Relaxed point defects in Ir2Sn3Te3 (R-3)

Each is one defect in a periodic cell, named by the atoms that it adds and removes. Nearby atoms may have rearranged, and its site needn't be the most stable one. Unless it was free, the lattice is the bulk crystal's, which may come from another functional.

One Te vacancy (Ir16Sn24Te23, charge -3, atomic moments summing to 2.1 μB), relaxed in r2SCAN+rVV10:
63
Lattice="-6.6189 11.4642 0 6.6189 11.4642 0 -6.6189 3.8214 -10.8275" pbc="T T T"
Te -7.906 9.608 -10.809
Te -4.355 11.275 -10.809
Te -7.599 13.545 -10.82
Te -1.019 12.083 -9.804
Te -9.944 16.105 -9.803
Te -2.284 17.754 -9.778
Ir -6.627 7.66 -9.491
Ir -9.932 13.39 -9.504
Ir -3.331 13.391 -9.51
Ir -6.542 19.109 -9.479
Sn -4.42 8.991 -9.061
Sn -9.845 10.836 -9.024
Sn -5.577 14.594 -9.029
Sn -5.505 5.693 -8.228
Sn -2.177 15.318 -8.219
Sn -7.807 20.937 -8.194
Sn -5.571 24.846 -8.221
Sn -7.721 17.291 -8.069
Sn -4.453 19.088 -7.997
Sn -7.671 8.379 -7.218
Sn -3.456 12.116 -7.231
Sn -8.786 13.959 -7.233
Ir -6.63 15.308 -6.751
Ir -0.002 15.291 -6.781
Ir -3.338 9.579 -6.734
Ir -3.298 21.039 -6.728
Te -3.274 6.915 -6.461
Te -4.31 16.625 -6.452
Te -5.674 22.278 -6.512
Te -5.65 9.407 -5.408
Te -8.889 11.674 -5.436
Te -5.345 13.342 -5.43
Te -1.301 13.427 -5.412
Te 2.261 15.119 -5.405
Te -0.97 17.34 -5.4
Te -0.98 4.467 -4.351
Te -2.274 10.111 -4.366
Te -3.327 19.837 -4.34
Ir -3.322 5.738 -4.084
Ir -6.642 11.457 -4.055
Ir 0.009 11.481 -4.104
Ir -3.272 17.201 -4.064
Sn 2.177 12.828 -3.629
Sn 1.032 18.372 -3.601
Sn -3.132 14.678 -3.529
Sn -2.173 7.678 -2.802
Sn 1.107 9.517 -2.81
Sn -5.515 17.247 -2.782
Sn -1.012 1.918 -2.585
Sn -4.462 11.429 -2.621
Sn -1.123 21.022 -2.62
Sn -1.059 12.25 -1.838
Sn 3.216 15.939 -1.801
Sn -2.111 17.379 -1.586
Ir -0.008 7.663 -1.354
Ir -3.344 13.329 -1.359
Ir 3.32 13.389 -1.342
Ir -0.018 19.076 -1.332
Te -4.337 8.978 -1.063
Te 3.348 10.726 -1.064
Te -5.534 14.736 -1.03
Te 0.967 13.249 -0.032
Te 1.28 17.142 -0.02

One interstitial Sn atom (Ir16Sn25Te24, charge +4), loosely relaxed in r2SCAN+rVV10:
65
Lattice="-6.6189 11.4642 0 6.6189 11.4642 0 -6.6189 3.8214 -10.8275" pbc="T T T"
Te -4.256 11.264 -10.82
Te -7.606 13.572 -10.824
Te -5.661 17.016 -10.76
Te -5.385 20.937 -10.81
Te -7.523 10.059 -10.181
Te -0.997 12.041 -9.749
Te -9.963 16.008 -9.749
Te -2.361 17.71 -9.606
Ir -3.303 13.346 -9.48
Ir -9.95 13.353 -9.488
Ir -6.631 7.638 -9.448
Ir -6.629 19.073 -9.44
Sn -4.386 8.951 -9.012
Sn -5.566 14.5 -8.978
Sn -3.328 22.309 -8.9
Sn -5.502 5.657 -8.171
Sn 1.033 13.387 -8.211
Sn -2.167 15.214 -8.124
Sn -1.064 9.495 -7.982
Sn -7.737 17.199 -7.98
Sn -4.53 19.058 -7.917
Sn -3.395 12.068 -7.194
Sn -8.749 13.881 -7.232
Sn -1.105 19.729 -7.116
Ir -3.31 9.525 -6.707
Ir -6.615 15.232 -6.696
Ir 0.007 15.26 -6.715
Ir -3.341 20.979 -6.671
Te -3.268 6.876 -6.438
Te 0.974 10.824 -6.43
Te -4.334 16.584 -6.43
Te 2.298 15.044 -5.47
Te -5.635 9.386 -5.443
Te -8.858 11.593 -5.433
Te -5.318 13.297 -5.403
Te -1.289 13.384 -5.365
Te -0.978 17.295 -5.36
Te -1.036 4.392 -4.326
Te -2.269 10.047 -4.321
Te -3.337 19.818 -4.302
Ir -3.376 5.687 -4.097
Ir -6.582 11.388 -4.082
Ir 0.004 11.444 -4.064
Ir -3.314 17.161 -4.06
Sn 2.212 12.737 -3.656
Sn -3.208 14.608 -3.594
Sn 1.023 18.471 -3.639
Sn 1.054 5.795 -2.802
Sn 1.121 9.495 -2.783
Sn -2.19 7.59 -2.705
Sn -4.387 11.379 -2.624
Sn -7.664 13.164 -2.613
Sn -1.103 21.024 -2.596
Sn 2.324 15.728 -2.171
Sn -1.024 12.196 -1.801
Sn -2.133 17.702 -1.799
Ir 0.042 7.665 -1.286
Ir -3.282 13.337 -1.301
Ir 3.299 13.405 -1.291
Ir 0.006 19.078 -1.296
Sn -1.677 4.207 -1.08
Te -4.333 8.965 -1.031
Te 3.362 10.718 -1.012
Te -5.568 14.615 -0.991
Te -2.249 15.427 -0.002

One interstitial Sn atom (Ir16Sn25Te24, charge -2), relaxed in r2SCAN+rVV10:
65
Lattice="-6.6189 11.4642 0 6.6189 11.4642 0 -6.6189 3.8214 -10.8275" pbc="T T T"
Te -9.901 15.972 -9.835
Te -2.188 17.687 -9.846
Te -7.544 23.453 -9.814
Ir -6.534 7.602 -9.554
Ir -9.85 13.309 -9.582
Ir -3.248 13.325 -9.545
Ir -6.529 19.045 -9.545
Sn -4.375 8.957 -9.074
Sn -9.743 10.77 -9.088
Sn -5.471 14.556 -9.008
Sn -1.871 15.18 -8.509
Sn -5.413 5.643 -8.268
Sn -5.474 24.784 -8.289
Sn -7.628 17.212 -8.004
Sn -4.36 18.995 -8.026
Sn -7.535 20.777 -7.88
Sn -7.606 8.32 -7.288
Sn -3.333 12.038 -7.273
Sn -8.738 13.845 -7.291
Ir -3.273 9.492 -6.772
Ir -6.601 15.174 -6.76
Ir 0.055 15.227 -6.847
Ir -3.203 21.014 -6.803
Te -3.279 6.811 -6.525
Te -5.515 22.339 -6.54
Sn -4.651 16.869 -6.235
Te -5.598 9.349 -5.463
Te -8.814 11.61 -5.451
Te -5.243 13.29 -5.477
Te -1.235 13.37 -5.465
Te 2.304 15.017 -5.458
Te -0.962 17.278 -5.498
Te -6.544 19.037 -5.472
Te -2.274 10.097 -4.386
Te -7.606 15.737 -4.37
Te -3.162 19.821 -4.389
Ir 0.054 11.432 -4.156
Ir -3.296 5.633 -4.142
Ir -6.539 11.412 -4.103
Ir -3.2 17.149 -4.077
Sn -3.135 14.611 -3.659
Sn 1.08 18.302 -3.662
Sn 2.221 12.745 -3.646
Sn 1.108 9.326 -3.035
Sn -2.044 7.58 -2.944
Sn -5.505 17.156 -2.868
Sn -4.394 11.4 -2.634
Sn -7.611 13.283 -2.644
Sn -1.024 21.028 -2.626
Sn -0.973 12.118 -1.848
Sn 3.239 15.864 -1.849
Sn -2.075 17.688 -1.808
Ir 0.064 7.577 -1.387
Ir -3.218 13.335 -1.378
Ir 3.367 13.32 -1.378
Ir 0.079 19.046 -1.368
Te -4.244 8.937 -1.142
Te 3.391 10.65 -1.123
Te -5.544 14.607 -1.1
Te -1.226 5.714 -0.042
Te 2.329 7.417 -0.03
Te -0.876 9.642 -0.036
Te 1.048 13.168 -0.046
Te -2.19 15.414 -0.029
Te 1.361 17.103 -0.044

One interstitial Sn atom (Ir16Sn25Te24, charge -4), loosely relaxed in r2SCAN+rVV10:
65
Lattice="-6.6189 11.4642 0 6.6189 11.4642 0 -6.6189 3.8214 -10.8275" pbc="T T T"
Te -5.691 17.042 -10.816
Te -8.864 19.338 -10.825
Te -5.291 20.942 -10.814
Te -9.829 16.072 -9.75
Te -2.399 17.853 -9.736
Te -7.643 23.391 -9.748
Ir -6.653 7.707 -9.529
Ir -3.351 13.308 -9.525
Ir -9.853 13.37 -9.527
Ir -6.612 19.109 -9.443
Sn -4.467 8.975 -8.995
Sn -9.832 10.839 -9
Sn -5.541 14.568 -8.992
Sn -5.653 5.515 -8.536
Sn -1.954 15.263 -8.526
Sn -5.615 25.014 -8.481
Sn -1.053 9.506 -7.963
Sn -7.714 17.263 -7.966
Sn -4.481 19.095 -7.958
Sn -7.656 8.38 -7.215
Sn -3.43 12.102 -7.218
Sn -8.774 13.908 -7.215
Ir 0.001 15.279 -6.767
Ir -3.326 9.556 -6.73
Ir -6.619 15.268 -6.727
Ir -3.294 21.034 -6.731
Te -3.293 6.886 -6.486
Te -4.325 16.641 -6.484
Te -5.615 22.34 -6.484
Te -0.969 17.334 -5.452
Te -5.646 9.418 -5.382
Te -8.876 11.651 -5.396
Te -5.322 13.325 -5.404
Te -1.293 13.424 -5.434
Te 2.262 15.098 -5.443
Te -2.285 10.11 -4.353
Te -1.001 4.41 -4.349
Te -3.322 19.862 -4.347
Ir -3.322 5.713 -4.102
Ir -6.618 11.474 -4.068
Ir 0.007 11.484 -4.106
Ir -3.289 17.192 -4.104
Sn 2.163 12.842 -3.622
Sn -3.185 14.645 -3.618
Sn 1.041 18.371 -3.62
Sn -2.135 7.655 -2.878
Sn 1.1 9.488 -2.867
Sn -5.562 17.244 -2.87
Sn -1.002 1.736 -2.352
Sn -4.664 11.488 -2.306
Sn -0.964 21.232 -2.305
Sn -1.075 12.179 -1.84
Sn 3.219 15.911 -1.832
Sn -2.15 17.775 -1.837
Ir -0.004 7.642 -1.393
Ir -3.263 13.441 -1.31
Ir 3.236 13.379 -1.306
Ir 0.038 19.043 -1.306
Te 1.027 3.357 -1.086
Te -4.217 8.898 -1.099
Te 3.217 10.677 -1.085
Te -1.322 5.809 -0.021
Te 2.247 7.412 -0.009
Te -0.925 9.705 -0.016
Sn -6.617 11.464 -0.004

One interstitial Sn atom (Ir16Sn25Te24, charge +1, atomic moments summing to 0.6 μB), loosely relaxed in r2SCAN+rVV10:
65
Lattice="-6.6189 11.4642 0 6.6189 11.4642 0 -6.6189 3.8214 -10.8275" pbc="T T T"
Te -7.902 9.599 -10.826
Te -4.361 11.292 -10.821
Te -0.992 12.092 -9.773
Te -9.972 16.025 -9.769
Te -2.285 17.751 -9.768
Ir -6.617 7.65 -9.512
Ir -9.932 13.365 -9.507
Ir -3.314 13.38 -9.524
Ir -6.616 19.107 -9.489
Sn -9.849 10.813 -9.053
Sn -5.566 14.582 -9.059
Sn -4.447 8.992 -9.045
Sn -5.508 5.692 -8.191
Sn -2.168 15.302 -8.199
Sn -5.553 24.86 -8.183
Sn -1.062 9.531 -8.04
Sn -7.719 17.244 -8.034
Sn -4.457 19.089 -8.026
Sn -7.654 8.498 -7.303
Sn -3.511 12.062 -7.303
Sn -8.694 13.862 -7.291
Ir -3.318 9.552 -6.759
Ir -6.606 15.275 -6.759
Ir -0.007 15.288 -6.672
Ir -3.307 21.033 -6.749
Te -3.263 6.903 -6.474
Te -4.327 16.634 -6.473
Te -5.62 22.311 -6.474
Te -5.347 13.305 -5.472
Te -1.374 13.309 -5.479
Te -1.008 17.464 -5.482
Te -4.253 3.636 -5.444
Te -5.644 9.431 -5.446
Te -8.872 11.64 -5.441
Te -2.298 10.11 -4.368
Te -7.59 15.893 -4.374
Te -3.344 19.854 -4.37
Ir -3.279 5.738 -4.108
Ir -6.622 11.462 -4.069
Ir 0.001 11.472 -4.099
Ir -3.284 17.183 -4.086
Sn 2.201 12.776 -3.613
Sn -3.237 14.614 -3.603
Sn -0.105 15.333 -3.589
Sn 1.077 18.383 -3.593
Sn -2.147 7.669 -2.82
Sn 1.11 9.508 -2.808
Sn -5.544 17.213 -2.804
Sn -1.048 1.89 -2.613
Sn -4.467 11.438 -2.605
Sn -1.103 21.065 -2.612
Sn -1.06 12.192 -1.812
Sn 3.233 15.936 -1.812
Sn -2.181 17.777 -1.779
Ir 0.007 7.643 -1.365
Ir -3.321 13.362 -1.314
Ir 3.315 13.384 -1.334
Ir 0.002 19.107 -1.322
Te -4.326 8.991 -1.065
Te 3.353 10.726 -1.06
Te -5.618 14.673 -1.055
Te -0.979 9.688 -0.007
Te 0.977 13.24 -0.03
Te -2.269 15.464 -0.02
Te 1.293 17.153 -0.026

One interstitial Sn atom (Ir16Sn25Te24, charge -1, atomic moments summing to 0.7 μB), loosely relaxed in r2SCAN+rVV10:
65
Lattice="-6.6189 11.4642 0 6.6189 11.4642 0 -6.6189 3.8214 -10.8275" pbc="T T T"
Te -9.904 15.969 -9.84
Te -2.197 17.664 -9.815
Te -7.54 23.452 -9.82
Ir -9.846 13.306 -9.585
Ir -3.246 13.315 -9.554
Ir -6.544 7.599 -9.548
Ir -6.545 19.04 -9.548
Sn -4.385 8.958 -9.073
Sn -9.73 10.771 -9.084
Sn -5.47 14.546 -9.028
Sn -1.862 15.155 -8.504
Sn -5.412 5.644 -8.267
Sn -5.47 24.785 -8.292
Sn -7.653 17.2 -8.023
Sn -4.419 19.075 -8.022
Sn -7.553 20.804 -7.909
Sn -7.597 8.325 -7.279
Sn -3.332 12.037 -7.276
Sn -8.752 13.84 -7.28
Ir -3.274 9.493 -6.773
Ir -6.605 15.168 -6.782
Ir 0.064 15.225 -6.844
Ir -3.198 21.013 -6.789
Te -3.275 6.815 -6.525
Te -5.516 22.345 -6.539
Sn -4.682 16.83 -6.178
Te -5.593 9.354 -5.459
Te -5.247 13.285 -5.492
Te -1.231 13.369 -5.466
Te 2.311 15.019 -5.454
Te -0.946 17.278 -5.501
Te -6.501 19.041 -5.519
Te -8.812 11.61 -5.447
Te -2.27 10.095 -4.387
Te -7.598 15.738 -4.377
Te -3.164 19.823 -4.381
Ir 0.056 11.432 -4.158
Ir -3.279 5.639 -4.145
Ir -6.538 11.415 -4.101
Ir -3.186 17.155 -4.087
Sn -3.115 14.612 -3.657
Sn 1.091 18.304 -3.666
Sn 2.218 12.752 -3.636
Sn 1.111 9.338 -3.022
Sn -2.065 7.584 -2.914
Sn -5.496 17.15 -2.855
Sn -4.398 11.406 -2.637
Sn -7.614 13.282 -2.635
Sn -1.02 21.027 -2.623
Sn -0.978 12.117 -1.855
Sn 3.252 15.862 -1.85
Sn -2.071 17.686 -1.803
Ir 0.063 7.578 -1.392
Ir -3.222 13.333 -1.381
Ir 3.362 13.32 -1.363
Ir 0.089 19.044 -1.368
Te -4.241 8.936 -1.137
Te 3.392 10.65 -1.124
Te -5.547 14.608 -1.096
Te 1.036 13.169 -0.052
Te 1.363 17.096 -0.054
Te -1.221 5.713 -0.041
Te 2.33 7.41 -0.038
Te -0.876 9.644 -0.045
Te -2.197 15.41 -0.036

One interstitial Sn atom (Ir16Sn25Te24, charge -3, atomic moments summing to 0.7 μB), relaxed in r2SCAN+rVV10:
65
Lattice="-6.6189 11.4642 0 6.6189 11.4642 0 -6.6189 3.8214 -10.8275" pbc="T T T"
Te -9.896 15.975 -9.823
Te -2.204 17.697 -9.837
Te -7.553 23.483 -9.811
Ir -6.54 7.604 -9.565
Ir -9.861 13.308 -9.574
Ir -3.26 13.314 -9.545
Ir -6.532 19.056 -9.53
Sn -4.377 8.95 -9.076
Sn -9.755 10.768 -9.085
Sn -5.491 14.528 -9.03
Sn -5.461 5.608 -8.307
Sn -2.146 15.283 -8.26
Sn -5.511 24.838 -8.319
Sn -4.384 18.989 -7.983
Sn -7.567 17.255 -7.918
Sn -7.536 20.801 -7.876
Sn -7.611 8.318 -7.297
Sn -3.334 12.031 -7.283
Sn -8.738 13.86 -7.292
Ir -3.276 9.491 -6.772
Ir -6.577 15.158 -6.763
Ir 0.048 15.233 -6.829
Ir -3.206 21.016 -6.796
Te -3.303 6.801 -6.539
Te -5.511 22.367 -6.548
Sn -4.386 16.643 -6.401
Te -5.6 9.348 -5.462
Te -8.81 11.612 -5.452
Te -5.238 13.271 -5.47
Te -1.234 13.373 -5.462
Te 2.3 15.014 -5.457
Te -0.925 17.289 -5.475
Te -6.508 19.014 -5.481
Te -2.274 10.104 -4.388
Te -7.59 15.732 -4.386
Te -3.173 19.81 -4.401
Ir 0.058 11.436 -4.155
Ir -3.286 5.629 -4.148
Ir -6.541 11.406 -4.095
Ir -3.182 17.138 -4.098
Sn -3.129 14.605 -3.652
Sn 2.226 12.747 -3.643
Sn 1.101 18.312 -3.649
Sn -2.012 7.58 -2.993
Sn 1.12 9.342 -3.028
Sn -5.508 17.2 -2.95
Sn -4.395 11.392 -2.628
Sn -7.608 13.284 -2.636
Sn -1.035 21.021 -2.626
Sn -0.972 12.125 -1.848
Sn 3.249 15.869 -1.849
Sn -2.082 17.685 -1.813
Ir 0.065 7.579 -1.404
Ir -3.222 13.33 -1.375
Ir 3.367 13.324 -1.377
Ir 0.074 19.045 -1.363
Te -4.243 8.934 -1.139
Te 3.406 10.655 -1.102
Te -5.547 14.62 -1.114
Te -1.226 5.721 -0.053
Te -0.895 9.641 -0.054
Te 2.326 7.404 -0.04
Te 1.045 13.18 -0.039
Te -2.189 15.409 -0.025
Te 1.359 17.101 -0.043

One interstitial Ir atom (Ir17Sn24Te24, charge +1), relaxed in r2SCAN+rVV10:
65
Lattice="-6.6189 11.4642 0 6.6189 11.4642 0 -6.6189 3.8214 -10.8275" pbc="T T T"
Te -7.929 9.616 -10.814
Te -7.57 13.407 -10.697
Te -9.967 16.085 -9.774
Te -7.597 23.578 -9.791
Te -2.264 17.758 -9.734
Ir -6.629 7.683 -9.488
Ir -9.933 13.405 -9.492
Ir -3.302 13.399 -9.514
Ir -6.562 19.145 -9.51
Sn -5.548 14.624 -9.057
Sn -9.838 10.859 -9.011
Sn -4.662 9.159 -8.918
Sn -5.5 5.722 -8.207
Sn 1.06 13.426 -8.181
Sn -2.138 15.298 -8.163
Sn -7.712 17.298 -8.087
Sn -7.712 21.017 -8.12
Sn -4.445 19.123 -8.019
Sn -3.591 12.076 -7.343
Sn -7.707 8.388 -7.203
Sn -8.774 13.956 -7.221
Ir -3.335 9.597 -6.784
Ir -6.612 15.329 -6.788
Ir 0.038 15.334 -6.728
Ir -3.325 21.066 -6.736
Te -3.258 6.929 -6.484
Te -4.319 16.666 -6.503
Te 0.955 10.878 -6.448
Te -5.371 13.342 -5.495
Te -4.287 3.682 -5.425
Te -5.664 9.415 -5.423
Te -8.917 11.698 -5.447
Te -0.971 17.396 -5.413
Te -1.047 13.725 -4.959
Te -2.318 10.139 -4.406
Te -7.596 15.933 -4.394
Te -3.338 19.882 -4.378
Ir -3.29 5.763 -4.104
Ir -6.648 11.484 -4.114
Ir 0.006 11.462 -4.066
Ir -3.329 17.222 -4.125
Sn -3.353 14.661 -3.625
Sn 1.073 18.391 -3.605
Sn 2.094 12.987 -3.504
Sn -2.14 7.692 -2.823
Sn 1.144 9.521 -2.793
Sn -5.562 17.257 -2.825
Sn -4.566 11.432 -2.612
Sn -7.624 13.397 -2.632
Sn -1.113 21.093 -2.631
Ir -0.25 13.848 -2.403
Sn -2.098 17.775 -1.906
Sn -1.4 11.683 -1.803
Sn 3.221 15.947 -1.825
Ir 0.019 7.655 -1.346
Ir -3.401 13.33 -1.349
Ir 3.425 13.413 -1.295
Ir 0.02 19.144 -1.342
Te -4.314 9.02 -1.059
Te 3.384 10.764 -1.057
Te 1.035 3.293 -1.037
Te -1.657 15.254 -0.688
Te 1.042 13.326 -0.13
Te 2.306 7.444 -0.01
Te 1.348 17.217 -0.012

One interstitial Ir atom (Ir17Sn24Te24, charge +3), loosely relaxed in r2SCAN+rVV10:
65
Lattice="-6.6189 11.4642 0 6.6189 11.4642 0 -6.6189 3.8214 -10.8275" pbc="T T T"
Te -7.641 13.532 -10.798
Te -9.971 16.061 -9.788
Te -2.274 17.784 -9.795
Te -7.606 23.536 -9.783
Ir -6.629 7.683 -9.538
Ir -9.97 13.39 -9.523
Ir -3.297 13.379 -9.496
Ir -6.612 19.096 -9.535
Sn -4.482 9.03 -9.058
Sn -9.875 10.844 -9.027
Sn -5.569 14.551 -9.037
Sn 1.003 13.637 -8.416
Sn -5.522 5.74 -8.221
Sn -2.212 15.341 -8.18
Sn -4.409 19.063 -8.109
Sn -7.742 20.943 -8.117
Sn -7.703 17.247 -8.05
Sn -7.644 8.379 -7.232
Sn -3.42 12.091 -7.234
Sn -8.789 13.92 -7.242
Ir -3.321 9.553 -6.782
Ir -6.619 15.269 -6.768
Ir -0.01 15.307 -6.768
Ir -3.278 20.997 -6.774
Te -3.281 6.891 -6.513
Te -4.343 16.628 -6.517
Te -5.72 21.795 -6.283
Te -8.904 11.618 -5.468
Te -5.62 9.413 -5.427
Te -5.332 13.328 -5.447
Te -1.232 13.383 -5.398
Te 2.268 15.11 -5.439
Te -0.993 17.372 -5.426
Te -2.15 9.951 -4.459
Te -7.628 15.906 -4.41
Te -3.587 19.785 -4.431
Ir 0.377 8.687 -4.302
Ir -3.326 5.721 -4.134
Ir 0.026 11.444 -4.065
Ir -6.638 11.462 -4.085
Ir -3.326 17.169 -4.143
Sn 2.204 12.851 -3.654
Sn -3.221 14.621 -3.659
Sn 1.049 18.386 -3.636
Sn -5.577 17.258 -2.867
Sn -2.115 7.592 -2.847
Sn -1.064 1.955 -2.681
Sn -1.077 21.067 -2.622
Sn -4.623 11.495 -2.479
Sn 1.206 9.899 -2.228
Sn -2.172 17.732 -1.861
Sn -1.096 12.222 -1.806
Sn 3.187 15.946 -1.839
Ir 0.014 7.695 -1.387
Ir -0.023 19.097 -1.355
Ir -3.339 13.395 -1.343
Ir 3.323 13.408 -1.345
Te 0.987 3.244 -1.076
Te -4.343 8.988 -1.087
Te 3.548 10.829 -0.932
Te 1.286 17.155 -0.051
Te -1.295 5.827 -0.006
Te 2.292 7.474 -0.025
Te 0.983 13.233 -0.048
Te -2.278 15.477 -0.046

One interstitial Ir atom (Ir17Sn24Te24, charge -1), relaxed in r2SCAN+rVV10:
65
Lattice="-6.6189 11.4642 0 6.6189 11.4642 0 -6.6189 3.8214 -10.8275" pbc="T T T"
Te -7.602 13.584 -10.794
Te -5.658 17.086 -10.825
Te -8.923 19.26 -10.806
Te -5.319 20.989 -10.817
Ir -6.115 25.461 -10.523
Te -10.827 15.761 -10.173
Te -1.095 11.976 -9.789
Te -2.27 17.734 -9.774
Ir -6.639 7.698 -9.493
Ir -9.921 13.35 -9.522
Ir -3.356 13.347 -9.549
Ir -6.611 19.128 -9.445
Sn -4.481 9.049 -9.035
Sn -9.811 10.812 -9.028
Sn -5.51 14.628 -8.977
Sn -1.476 15.079 -8.891
Sn -5.555 5.759 -8.149
Sn -1.077 9.522 -7.997
Sn 1.157 13.345 -8.01
Sn -4.419 19.059 -7.992
Sn -7.529 17.415 -7.809
Sn -7.693 8.403 -7.215
Sn -3.422 12.175 -7.233
Sn -8.82 13.993 -7.245
Ir -3.335 9.6 -6.758
Ir -6.659 15.316 -6.724
Ir 0.034 15.305 -6.708
Ir -3.322 21.047 -6.743
Te -3.265 6.926 -6.479
Te -4.307 16.628 -6.484
Te 0.982 10.824 -6.435
Te -5.683 9.457 -5.421
Te -8.894 11.672 -5.416
Te -5.35 13.369 -5.445
Te -1.33 13.47 -5.432
Te 2.262 15.136 -5.351
Te -1.037 17.362 -5.444
Te -2.273 10.127 -4.399
Te -1.027 4.443 -4.342
Te -3.358 19.893 -4.339
Ir -3.338 5.759 -4.097
Ir -6.615 11.519 -4.057
Ir -0.027 11.519 -4.095
Ir -3.342 17.222 -4.082
Sn 2.14 12.854 -3.603
Sn -3.215 14.689 -3.622
Sn 1.002 18.421 -3.644
Sn -2.105 7.661 -2.89
Sn 1.094 9.52 -2.853
Sn 1.038 5.804 -2.823
Sn -4.4 11.435 -2.704
Sn -1.077 1.925 -2.592
Sn -0.829 21.431 -2.12
Sn -1.084 12.211 -1.791
Sn 3.182 15.96 -1.806
Sn -2.165 17.8 -1.826
Ir -0.028 7.684 -1.37
Ir -3.352 13.392 -1.369
Ir 3.278 13.415 -1.327
Ir 0.026 19.098 -1.331
Te -4.212 8.912 -1.162
Te 0.968 3.288 -1.078
Te 3.247 10.734 -1.076
Te -1.311 5.797 -0.018
Te 2.216 7.467 -0.018

One interstitial Ir atom (Ir17Sn24Te24, charge -3), relaxed in r2SCAN+rVV10:
65
Lattice="-6.6189 11.4642 0 6.6189 11.4642 0 -6.6189 3.8214 -10.8275" pbc="T T T"
Te -5.595 17.036 -10.765
Te -8.892 19.333 -10.786
Te -5.298 20.96 -10.781
Te -1.019 12.077 -9.785
Te -9.947 16.026 -9.81
Te -2.265 17.784 -9.728
Ir -6.606 7.686 -9.517
Ir -9.952 13.352 -9.538
Ir -3.35 13.368 -9.534
Ir -6.609 19.112 -9.437
Sn -5.632 14.523 -9.063
Sn -4.456 9.02 -9.009
Sn -9.815 10.832 -9.038
Sn -5.578 24.888 -8.256
Sn -5.49 5.712 -8.248
Sn -2.213 15.31 -8.248
Sn -1.046 9.555 -7.998
Sn -7.771 17.263 -7.997
Sn -4.448 19.091 -7.979
Sn -3.569 12.076 -7.292
Sn -8.748 13.876 -7.295
Sn -7.615 8.476 -7.23
Ir -6.645 15.277 -6.776
Ir -0.041 15.328 -6.838
Ir -3.292 21.056 -6.755
Ir -3.308 9.581 -6.745
Te -4.355 16.618 -6.471
Te -5.595 22.366 -6.488
Te -3.319 6.924 -6.408
Te -1.376 13.364 -5.604
Te -5.328 13.339 -5.458
Te -1.012 17.469 -5.526
Te -5.636 9.395 -5.4
Te -8.874 11.679 -5.437
Te 2.259 15.118 -5.448
Te -7.614 15.88 -4.383
Te -3.374 19.92 -4.366
Te -2.29 10.162 -4.342
Ir -3.309 5.678 -4.077
Ir -6.613 11.479 -4.071
Ir -0.008 11.515 -4.132
Ir -3.319 17.272 -4.127
Ir 0.044 14.717 -3.751
Sn 2.091 12.934 -3.497
Sn -2.698 14.853 -3.467
Sn 0.775 17.319 -3.266
Sn -5.569 17.233 -2.856
Sn -2.224 7.66 -2.819
Sn 1.056 9.585 -2.786
Sn -4.407 11.53 -2.653
Sn -1.013 20.984 -2.675
Sn -7.65 13.345 -2.603
Sn -0.869 12.831 -2.026
Sn 3.243 15.881 -1.784
Sn -2.22 17.784 -1.798
Ir -0.017 7.649 -1.394
Ir -3.292 13.45 -1.31
Ir 3.366 13.355 -1.269
Ir -0.012 19.01 -1.308
Te -4.367 8.972 -1.132
Te 3.394 10.698 -1.08
Te -5.598 14.716 -1.083
Te -1.285 5.795 -0.007
Te 2.226 7.468 -0.009
Te -1.001 9.717 -0.038

One interstitial Ir atom (Ir17Sn24Te24, charge +2, atomic moments summing to 0.9 μB), loosely relaxed in r2SCAN+rVV10:
65
Lattice="-6.6189 11.4642 0 6.6189 11.4642 0 -6.6189 3.8214 -10.8275" pbc="T T T"
Te -7.932 9.599 -10.826
Te -7.573 13.379 -10.682
Te -0.983 12.113 -9.786
Te -9.938 16.097 -9.792
Te -2.274 17.752 -9.753
Ir -6.626 7.666 -9.504
Ir -9.932 13.411 -9.494
Ir -3.31 13.395 -9.514
Ir -6.563 19.155 -9.495
Sn -9.839 10.864 -9.013
Sn -5.549 14.617 -9.037
Sn -4.672 9.154 -8.917
Sn -5.497 5.71 -8.22
Sn 1.057 13.429 -8.184
Sn -2.14 15.292 -8.161
Sn -1.106 9.557 -8.111
Sn -7.716 17.313 -8.065
Sn -4.441 19.13 -8.015
Sn -3.605 12.073 -7.348
Sn -7.709 8.382 -7.215
Sn -8.786 13.98 -7.221
Ir -3.352 9.601 -6.782
Ir -6.617 15.334 -6.777
Ir 0.039 15.332 -6.725
Ir -3.321 21.076 -6.734
Te -3.271 6.933 -6.481
Te 0.949 10.874 -6.453
Te -4.322 16.673 -6.509
Te -8.898 11.695 -5.452
Te -5.374 13.347 -5.49
Te -4.29 3.684 -5.423
Te -5.676 9.423 -5.416
Te -0.971 17.401 -5.421
Te -1.027 13.74 -4.926
Te -2.319 10.14 -4.412
Te -7.604 15.937 -4.387
Te -3.329 19.89 -4.381
Ir -3.298 5.764 -4.104
Ir -6.65 11.498 -4.099
Ir 0.01 11.458 -4.067
Ir -3.33 17.236 -4.134
Sn -3.357 14.68 -3.664
Sn 2.151 12.905 -3.585
Sn 1.067 18.4 -3.604
Sn -2.146 7.691 -2.822
Sn 1.146 9.5 -2.801
Sn -5.563 17.264 -2.84
Sn -1.024 1.942 -2.614
Sn -4.529 11.443 -2.633
Sn -1.113 21.105 -2.616
Ir -0.257 13.821 -2.343
Sn -2.102 17.799 -1.918
Sn -1.364 11.613 -1.789
Sn 3.206 15.963 -1.821
Ir -3.307 13.356 -1.388
Ir 0.015 7.643 -1.343
Ir 3.356 13.421 -1.315
Ir 0.019 19.152 -1.336
Te -4.319 9.029 -1.06
Te 3.359 10.761 -1.057
Te -5.554 14.729 -1.044
Te -1.646 15.291 -0.671
Te 1.019 13.307 -0.076
Te 2.306 7.437 -0.014
Te 1.347 17.228 0
